Relaxed structures from a DFT study of Cl on O's site in a stack of orthorhombic Hf0.5Zr0.5O2 between W(001) electrodes with 6.0 more O per nm²

They can include metastable forms and reference structures, such as a clean host or a free molecule. Learned potentials proposed many of the starting structures, and made any amorphous part.

A periodic cell (Hf30O136W78Zr30), relaxed in r2SCAN:
274
Lattice="11.3919 0 0 0.3881 11.6729 0 0.3466 0.543 26.3883" pbc="T T T"
W 9.324 5.031 0.023
W 6.743 6.953 0.049
W 11.238 7.702 -0.001
W 8.53 9.528 0.042
W 9.976 0.494 0.146
W 3.007 1.609 0.112
W 0.471 3.283 0.086
W 2.335 6.009 0.078
W 4.117 8.808 0.054
W 7.076 4.658 1.545
W 7.761 0.16 1.592
W 0.771 1.016 1.581
W 5.215 2.066 1.574
W 9.595 2.778 1.599
W 2.662 3.833 1.587
W 11.456 5.507 1.604
W 4.503 6.555 1.591
W 8.942 7.291 1.579
W 1.942 8.284 1.567
W 6.327 9.223 1.566
W 10.722 9.955 1.581
W 3.778 11.035 1.586
W 9.974 0.596 3.216
W 3.013 1.556 3.194
W 7.412 2.42 3.18
W 0.432 3.294 3.203
W 4.867 4.258 3.159
W 9.257 5.085 3.176
W 2.286 6.03 3.185
W 6.717 6.937 3.158
W 11.11 7.786 3.174
W 4.14 8.752 3.172
W 8.544 9.598 3.171
W 1.554 10.505 3.171
W 5.965 11.439 3.172
W 0.799 1.08 4.727
W 5.22 2 4.722
W 9.618 2.856 4.729
W 2.649 3.783 4.673
W 7.053 4.669 4.701
W 11.455 5.552 4.721
W 4.504 6.498 4.669
W 8.899 7.362 4.702
W 1.921 8.265 4.674
W 6.336 9.184 4.712
W 10.738 10.056 4.715
W 3.768 10.981 4.69
W 7.772 0.179 4.762
W 3.039 1.516 6.328
W 7.383 2.419 6.332
W 4.852 4.274 6.313
W 9.233 5.096 6.289
W 2.291 6.039 6.292
W 6.714 6.952 6.285
W 11.083 7.806 6.284
W 4.097 8.713 6.297
W 8.601 9.631 6.295
W 1.571 10.47 6.273
W 5.926 11.375 6.33
W 9.971 0.704 6.359
W 0.444 3.348 6.358
W 2.652 3.783 7.652
W 4.501 6.536 7.695
W 1.723 8.137 7.79
W 6.443 9.247 7.809
W 10.841 10.212 7.816
W 3.615 10.865 7.801
W 0.886 0.967 7.858
W 5.368 1.97 7.899
W 9.578 2.991 7.867
W 7.084 4.729 7.871
W 11.388 5.715 7.928
W 8.809 7.277 7.872
W 8.208 11.735 8.054
O 6.28 0.948 9.278
O 9.925 6.281 9.265
O 7.48 10.246 9.299
O 8.28 3.797 9.362
O 11.792 11.3 9.39
O 2.71 4.071 9.526
O 3.814 6.504 9.501
O 5.447 8.604 9.475
O 10.395 9.042 9.489
O 1.618 1.727 9.59
O 6.254 5.351 9.704
O 7.976 7.71 9.704
O 10.588 2.88 9.751
O 1.693 8.302 9.818
O 3.548 10.513 9.762
O 8.747 0.578 9.892
O 4.888 2.877 9.916
O 0.678 5.511 9.917
Zr 8.136 5.798 10.455
Zr 11.332 7.372 10.535
Zr 3.635 8.36 10.497
Zr 1.022 3.59 10.6
Zr 4.394 4.818 10.581
Zr 10.269 10.691 10.734
Zr 2.164 11.739 10.69
Zr 8.896 2.383 10.874
Zr 6.94 9.069 10.87
Zr 5.278 1.271 11.065
O 7.119 1.828 11.902
O 8.255 4.256 11.945
O 9.793 6.447 11.875
O 3.739 6.651 11.92
O 0.634 11.133 11.937
O 6.268 11.084 11.862
O 3.452 0.468 12.044
O 1.273 1.863 12.038
O 2.873 4.084 11.979
O 5.181 8.772 11.977
O 10.745 8.94 11.956
O 7.29 7.247 12.189
O 2.798 9.597 12.226
O 8.388 9.74 12.23
O 9.324 0.31 12.41
O 5.613 4.991 12.399
O 1.146 7.302 12.415
O 10.097 2.683 12.516
O 0.466 4.61 12.471
O 4.892 2.428 12.737
Hf 4.566 10.39 13.135
Hf 9.968 4.673 13.199
Hf 2.154 5.716 13.156
Hf 5.406 6.944 13.168
Hf 9.161 8.009 13.152
Hf 0.996 9.275 13.191
Hf 7.861 11.641 13.183
Hf 11.119 1.061 13.284
Hf 2.918 2.372 13.265
Hf 6.637 3.464 13.259
O 7.277 1.676 14.436
O 9.68 6.349 14.445
O 5.177 8.692 14.432
O 0.695 10.992 14.449
O 6.093 11.177 14.4
O 2.774 3.999 14.54
O 8.169 4.202 14.481
O 3.674 6.492 14.464
O 10.59 8.811 14.466
O 1.234 1.83 14.557
O 7.887 8.101 14.84
O 3.393 10.447 14.84
O 6.119 6.065 14.928
O 8.547 10.723 14.897
O 9.978 1.096 15.034
O 3.673 1.36 14.958
O 10.597 3.759 15.008
O 1.015 5.762 14.96
O 1.656 8.389 14.953
O 5.554 3.468 15.081
Zr 5.556 1.42 15.729
Zr 7.981 6.083 15.741
Zr 3.526 8.393 15.743
Zr 6.835 9.622 15.714
Zr 8.894 2.649 15.765
Zr 1.063 3.76 15.817
Zr 4.396 4.978 15.799
Zr 11.344 7.283 15.763
Zr 10.413 10.732 15.762
Zr 2.393 11.945 15.812
O 7.357 1.907 17.015
O 8.25 4.422 17.025
O 9.776 6.597 17.011
O 5.314 8.926 17.003
O 10.714 9.074 17.015
O 0.817 11.271 17.005
O 6.216 11.409 16.977
O 1.371 2.095 17.101
O 2.886 4.273 17.119
O 3.786 6.765 17.055
O 2.865 9.481 17.428
O 8.05 9.713 17.442
O 3.164 0.374 17.549
O 4.91 2.406 17.516
O 10.073 2.718 17.524
O 0.43 4.792 17.535
O 5.602 5.058 17.526
O 7.334 7.12 17.473
O 1.129 7.365 17.519
O 9.792 11.754 17.522
Hf 11.142 1.148 18.297
Hf 6.641 3.47 18.269
Hf 9.924 4.731 18.294
Hf 5.464 7.047 18.32
Hf 9.059 8.142 18.276
Hf 0.994 9.397 18.255
Hf 4.613 10.457 18.283
Hf 7.892 11.72 18.252
Hf 3.039 2.406 18.363
Hf 2.146 5.807 18.377
O 10.581 8.882 19.54
O 0.692 11.044 19.51
O 6.127 11.186 19.527
O 7.256 1.715 19.552
O 8.161 4.192 19.563
O 9.636 6.397 19.563
O 3.683 6.484 19.636
O 5.14 8.709 19.557
O 1.246 1.83 19.654
O 2.693 4.013 19.698
O 9.967 1.163 20.008
O 5.453 3.488 19.967
O 10.633 3.795 20.002
O 6.129 6.109 20.039
O 7.887 8.163 20
O 1.665 8.431 19.956
O 3.422 10.464 20.009
O 8.555 10.78 19.984
O 3.724 1.41 20.059
O 0.978 5.809 20.097
Zr 5.606 1.433 20.809
Zr 8.931 2.692 20.847
Zr 11.315 7.378 20.823
Zr 10.404 10.8 20.774
Zr 4.431 4.943 20.927
Zr 7.954 6.151 20.88
Zr 3.472 8.461 20.873
Zr 6.88 9.693 20.887
Zr 2.437 11.986 20.864
Zr 0.999 3.788 21.008
O 0.838 11.244 22.034
O 8.278 4.481 22.139
O 5.321 9.001 22.137
O 10.704 9.185 22.119
O 6.248 11.486 22.1
O 7.422 1.976 22.193
O 9.824 6.663 22.153
O 3.776 6.829 22.244
O 1.429 2.096 22.308
O 2.92 4.331 22.349
O 4.991 2.617 22.408
O 10.332 2.923 22.409
O 1.239 7.594 22.43
O 5.764 5.184 22.497
O 8.159 9.861 22.537
O 9.828 12.007 22.459
O 0.492 5.019 22.643
O 7.378 7.311 22.564
O 2.878 9.569 22.553
O 3.66 12.118 22.587
Hf 11.115 1.171 23.226
Hf 0.972 9.567 23.337
Hf 3.249 2.396 23.389
Hf 6.677 3.553 23.39
Hf 9.942 4.836 23.381
Hf 2.148 6.07 23.363
Hf 5.529 7.116 23.387
Hf 9.145 8.245 23.443
Hf 4.638 10.498 23.432
Hf 7.924 11.812 23.411
O 9.334 6.407 24.643
O 10.832 8.799 24.616
O 6.267 11.072 24.608
O 0.957 11.323 24.56
O 8.308 3.898 24.676
O 5.027 8.653 24.672
O 5.2 3.835 24.752
O 3.671 5.992 24.83
O 4.139 1.346 24.932
O 6.987 1.701 24.865
O 10.318 1.868 24.878
O 9.138 11.104 24.87
O 2.1 3.038 25.011
O 6.349 6.267 25.041
O 1.486 7.299 25.001
O 11.038 4.603 25.104
O 7.988 8.681 25.085
O 3.285 10.353 25.066
W 5.213 4.922 26.304
W 6.268 12.1 26.303
W 7.766 2.949 26.373
W 1.9 10.954 26.377
